Relaxed structures from a DFT study of C on Si's site next to Ge on Si's site in Si3N4 (P63/m)

They can include metastable forms, forms that only their symmetry keeps from distorting, and reference structures, such as a clean host or a free molecule. Many lattices were held, and may come from another functional. Learned potentials proposed many of the starting structures, and made any amorphous part.

A supercell with the defect (1 C, 1 Ge, 48 N and 34 Si atoms, charge -2), relaxed in r2SCAN:
84
Lattice="3.8027 -6.5865 -5.8122 3.8027 6.5865 -5.8122 7.6055 0 5.8122" pbc="T T T"
N 6.592 2.171 -9.457
N 6.239 -1.966 -9.426
Si 5.385 -1.522 -7.979
Si 7.421 2.671 -8.011
N 8.575 -2.182 -7.9
N 10.016 -0.26 -6.593
Si 9.807 1.446 -6.591
Si 7.786 -2.669 -6.484
N 6.2 -1.962 -6.512
Si 5.211 1.155 -6.527
N 6.609 2.184 -6.541
N 5.172 -4.605 -5.129
Si 3.599 -3.917 -5.101
N 3.782 -2.195 -5.094
N 8.614 -2.162 -5.053
N 11.413 -2.197 -5.055
Si 5.372 -1.521 -5.064
Si 13.004 -1.512 -5.064
Si 10.029 -1.155 -5.129
N 5.232 0.205 -5.073
N 12.806 0.217 -5.074
N 8.98 1.967 -5.122
Si 7.393 2.688 -5.065
N 7.504 4.414 -4.939
N 5.02 4.443 -4.84
C 6.275 4.967 -4.271
Si 6.027 -5.13 -3.723
N 9.994 -0.203 -3.66
Si 9.821 1.521 -3.662
N 6.311 6.362 -3.696
N 7.602 -4.382 -3.629
N 10.38 -4.4 -3.638
Si 7.8 -2.673 -3.618
N 6.22 -1.966 -3.617
Si 5.192 1.152 -3.615
Si 12.791 1.167 -3.628
N 6.616 2.133 -3.61
N 3.805 2.184 -3.61
N 11.409 2.205 -3.642
N 10.03 4.628 -3.622
Si 4.029 3.899 -3.544
Si 6.248 5.287 -2.355
N 5.18 -4.676 -2.238
Si 11.194 -3.895 -2.193
N 3.821 -2.208 -2.203
N 8.586 -2.151 -2.165
N 11.384 -2.173 -2.178
Si 5.382 -1.519 -2.158
Si 2.467 -1.097 -2.193
Si 10.002 -1.138 -2.198
N 5.236 0.204 -2.168
N 12.829 0.21 -2.175
N 9.015 1.952 -2.188
Si 7.429 2.649 -2.16
N 7.685 4.34 -2.067
Si 9.229 5.068 -2.142
N 2.432 -0.143 -0.883
N 10 -0.192 -0.751
Si 2.211 1.463 -0.776
Si 8.977 -5.43 -0.728
N 7.585 -4.4 -0.74
N 10.376 -4.399 -0.738
Si 7.766 -2.68 -0.721
N 6.166 -1.992 -0.684
Si 5.147 1.156 -0.713
Si 9.859 1.543 -0.729
N 3.792 2.217 -0.699
N 6.591 2.152 -0.72
N 11.454 2.191 -0.695
N 10.066 4.678 -0.681
Ge 11.81 4.04 -0.65
N 8.603 -2.172 0.696
Si 10.009 -1.152 0.694
N 5.228 0.217 0.741
N 8.995 1.989 0.709
Si 7.399 2.673 0.722
Si 5.297 -1.504 0.769
N 10.013 -0.196 2.105
Si 7.812 -2.658 2.163
Si 5.172 1.157 2.184
Si 9.815 1.517 2.174
N 8.704 -2.16 3.526
N 5.234 0.21 3.638
N 8.979 2.048 3.592

A supercell with the defect (1 C, 1 Ge, 48 N and 34 Si atoms, charge -2), relaxed in HSE06:
84
Lattice="3.8027 -6.5865 -5.8122 3.8027 6.5865 -5.8122 7.6055 0 5.8122" pbc="T T T"
N 6.591 2.171 -9.459
N 6.24 -1.967 -9.426
Si 5.386 -1.523 -7.98
Si 7.421 2.67 -8.013
N 8.577 -2.183 -7.901
N 10.015 -0.26 -6.594
Si 9.806 1.446 -6.59
Si 7.788 -2.667 -6.484
N 6.202 -1.959 -6.514
Si 5.21 1.155 -6.527
N 6.609 2.184 -6.542
N 5.171 -4.606 -5.13
Si 3.598 -3.917 -5.103
N 3.783 -2.195 -5.097
N 8.616 -2.163 -5.052
N 11.414 -2.198 -5.055
Si 5.372 -1.522 -5.066
Si 13.005 -1.513 -5.064
Si 10.031 -1.154 -5.13
N 5.23 0.205 -5.073
N 12.806 0.216 -5.073
N 8.979 1.969 -5.121
Si 7.391 2.691 -5.064
N 7.498 4.416 -4.933
N 5.017 4.444 -4.846
C 6.271 4.969 -4.274
Si 6.026 -5.134 -3.724
N 9.995 -0.202 -3.661
Si 9.821 1.523 -3.661
N 6.303 6.355 -3.7
N 7.6 -4.385 -3.628
N 10.379 -4.401 -3.639
Si 7.801 -2.676 -3.618
N 6.221 -1.966 -3.618
Si 5.19 1.151 -3.615
Si 12.79 1.167 -3.627
N 6.615 2.133 -3.61
N 3.805 2.184 -3.608
N 11.409 2.207 -3.64
N 10.029 4.628 -3.622
Si 4.033 3.898 -3.545
Si 6.249 5.286 -2.359
N 5.18 -4.679 -2.239
Si 11.192 -3.893 -2.194
N 3.822 -2.209 -2.206
N 8.587 -2.153 -2.164
N 11.384 -2.173 -2.18
Si 5.383 -1.52 -2.159
Si 2.471 -1.094 -2.195
Si 10.003 -1.137 -2.2
N 5.236 0.203 -2.168
N 12.828 0.21 -2.174
N 9.015 1.952 -2.187
Si 7.428 2.65 -2.161
N 7.686 4.34 -2.066
Si 9.23 5.066 -2.141
N 2.441 -0.136 -0.889
N 10.001 -0.191 -0.753
Si 2.212 1.468 -0.777
Si 8.975 -5.43 -0.727
N 7.584 -4.4 -0.739
N 10.375 -4.399 -0.74
Si 7.765 -2.68 -0.72
N 6.165 -1.992 -0.684
Si 5.145 1.155 -0.712
Si 9.86 1.544 -0.728
N 3.793 2.22 -0.697
N 6.589 2.151 -0.721
N 11.455 2.194 -0.691
N 10.072 4.679 -0.68
Ge 11.81 4.036 -0.648
N 8.604 -2.171 0.698
Si 10.01 -1.151 0.693
N 5.227 0.216 0.741
N 8.995 1.989 0.71
Si 7.398 2.674 0.721
Si 5.292 -1.506 0.77
N 10.014 -0.195 2.103
Si 7.813 -2.656 2.166
Si 5.171 1.155 2.184
Si 9.816 1.518 2.175
N 8.702 -2.156 3.534
N 5.233 0.209 3.639
N 8.978 2.05 3.593

A supercell with the defect (1 C, 1 Ge, 48 N and 34 Si atoms, charge -2), relaxed in PBEsol:
84
Lattice="3.8027 -6.5865 -5.8122 3.8027 6.5865 -5.8122 7.6055 0 5.8122" pbc="T T T"
N 6.578 2.165 -9.459
N 6.252 -1.976 -9.427
Si 5.393 -1.538 -7.98
Si 7.407 2.668 -8.014
N 8.591 -2.179 -7.897
N 10.021 -0.25 -6.598
Si 9.8 1.46 -6.593
Si 7.799 -2.673 -6.481
N 6.209 -1.972 -6.513
Si 5.2 1.146 -6.528
N 6.598 2.182 -6.543
Ge 4.228 4.046 -6.462
N 5.162 -4.596 -5.132
Si 3.582 -3.915 -5.101
N 3.781 -2.195 -5.093
N 8.629 -2.162 -5.051
N 11.413 -2.199 -5.051
Si 5.377 -1.537 -5.064
Si 13.011 -1.531 -5.066
Si 10.04 -1.144 -5.128
N 5.227 0.192 -5.075
N 12.801 0.201 -5.075
N 8.969 1.98 -5.126
Si 7.376 2.696 -5.065
N 7.498 4.423 -4.932
N 5.049 4.438 -4.833
C 6.282 4.986 -4.291
Si 6.023 -5.126 -3.728
N 9.997 -0.189 -3.662
Si 9.813 1.538 -3.664
N 6.32 6.36 -3.711
N 7.601 -4.386 -3.626
N 10.365 -4.402 -3.637
Si 7.817 -2.678 -3.616
N 6.23 -1.978 -3.617
Si 5.181 1.138 -3.617
Si 12.78 1.153 -3.628
N 6.602 2.131 -3.611
N 3.804 2.183 -3.608
N 11.408 2.204 -3.644
N 10.036 4.613 -3.625
Si 4.049 3.894 -3.542
Si 6.255 5.308 -2.345
N 5.171 -4.678 -2.245
Si 11.178 -3.893 -2.191
N 3.822 -2.212 -2.205
N 11.384 -2.173 -2.178
N 8.6 -2.146 -2.163
Si 5.39 -1.535 -2.158
Si 2.48 -1.088 -2.189
Si 10.012 -1.123 -2.198
N 5.232 0.189 -2.17
N 12.823 0.197 -2.175
N 9.005 1.964 -2.188
Si 7.411 2.653 -2.161
N 7.68 4.343 -2.062
Si 9.236 5.051 -2.143
N 2.437 -0.152 -0.853
N 10.008 -0.174 -0.751
Si 2.203 1.465 -0.773
Si 8.967 -5.444 -0.728
N 7.584 -4.402 -0.741
N 10.36 -4.401 -0.738
Si 7.78 -2.682 -0.722
N 6.173 -2.006 -0.683
Si 5.135 1.14 -0.713
Si 9.857 1.564 -0.729
N 6.574 2.148 -0.721
N 3.788 2.213 -0.698
N 11.457 2.203 -0.692
N 10.078 4.661 -0.683
N 8.617 -2.168 0.695
Si 10.018 -1.138 0.695
N 5.233 0.203 0.74
N 8.985 1.999 0.711
Si 7.382 2.674 0.722
Si 5.3 -1.521 0.769
N 10.021 -0.184 2.111
Si 7.826 -2.661 2.161
Si 5.163 1.143 2.184
Si 9.808 1.53 2.176
N 8.719 -2.159 3.523
N 5.234 0.195 3.637
N 8.97 2.053 3.597

A supercell with the defect (1 C, 1 Ge, 48 N and 34 Si atoms, charge -2), relaxed in RPBE:
84
Lattice="3.8027 -6.5865 -5.8122 3.8027 6.5865 -5.8122 7.6055 0 5.8122" pbc="T T T"
N 6.581 2.164 -9.458
N 6.25 -1.972 -9.427
Si 5.391 -1.536 -7.98
Si 7.408 2.669 -8.013
N 8.584 -2.171 -7.895
N 10.02 -0.251 -6.599
Si 9.801 1.456 -6.593
Si 7.795 -2.673 -6.481
N 6.207 -1.969 -6.512
Si 5.202 1.146 -6.528
N 6.6 2.18 -6.542
N 5.161 -4.602 -5.131
Si 3.584 -3.917 -5.101
N 3.78 -2.195 -5.092
N 8.624 -2.157 -5.052
N 11.412 -2.198 -5.05
Si 5.376 -1.534 -5.064
Si 13.01 -1.526 -5.065
Si 10.037 -1.144 -5.13
N 5.232 0.194 -5.075
N 12.804 0.204 -5.075
N 8.971 1.974 -5.126
Si 7.381 2.692 -5.066
N 7.5 4.42 -4.943
N 5.035 4.456 -4.835
C 6.282 4.981 -4.278
Si 6.022 -5.123 -3.726
N 9.994 -0.191 -3.662
Si 9.813 1.534 -3.664
N 6.326 6.369 -3.705
N 7.601 -4.382 -3.626
N 10.369 -4.405 -3.637
Si 7.814 -2.673 -3.617
N 6.229 -1.973 -3.617
Si 5.184 1.141 -3.617
Si 12.782 1.154 -3.628
N 6.609 2.126 -3.612
N 3.807 2.187 -3.609
N 11.408 2.205 -3.644
N 10.037 4.618 -3.624
Si 4.045 3.9 -3.542
Si 6.255 5.304 -2.349
N 5.169 -4.679 -2.243
Si 11.18 -3.896 -2.192
N 3.821 -2.21 -2.203
N 11.383 -2.174 -2.177
N 8.594 -2.141 -2.164
Si 5.389 -1.532 -2.158
Si 2.478 -1.084 -2.189
Si 10.009 -1.125 -2.198
N 5.236 0.192 -2.169
N 12.828 0.198 -2.175
N 9.006 1.958 -2.189
Si 7.415 2.65 -2.161
N 7.683 4.341 -2.057
Si 9.236 5.055 -2.142
N 2.424 -0.158 -0.849
N 10.003 -0.177 -0.751
Si 2.202 1.459 -0.773
Si 8.969 -5.442 -0.728
N 7.584 -4.401 -0.741
N 10.365 -4.404 -0.738
Si 7.777 -2.68 -0.723
N 6.173 -2.003 -0.683
Si 5.138 1.142 -0.713
Si 9.857 1.56 -0.729
N 6.579 2.145 -0.721
N 3.787 2.211 -0.698
N 11.456 2.199 -0.694
Ge 11.833 4.05 -0.651
N 10.078 4.67 -0.683
N 8.612 -2.163 0.693
Si 10.016 -1.139 0.695
N 5.236 0.204 0.739
N 8.986 1.996 0.71
Si 7.385 2.673 0.722
Si 5.302 -1.518 0.769
N 10.019 -0.183 2.11
Si 7.824 -2.659 2.159
Si 5.164 1.145 2.183
Si 9.811 1.53 2.175
N 8.718 -2.154 3.517
N 5.238 0.198 3.637
N 8.971 2.05 3.597
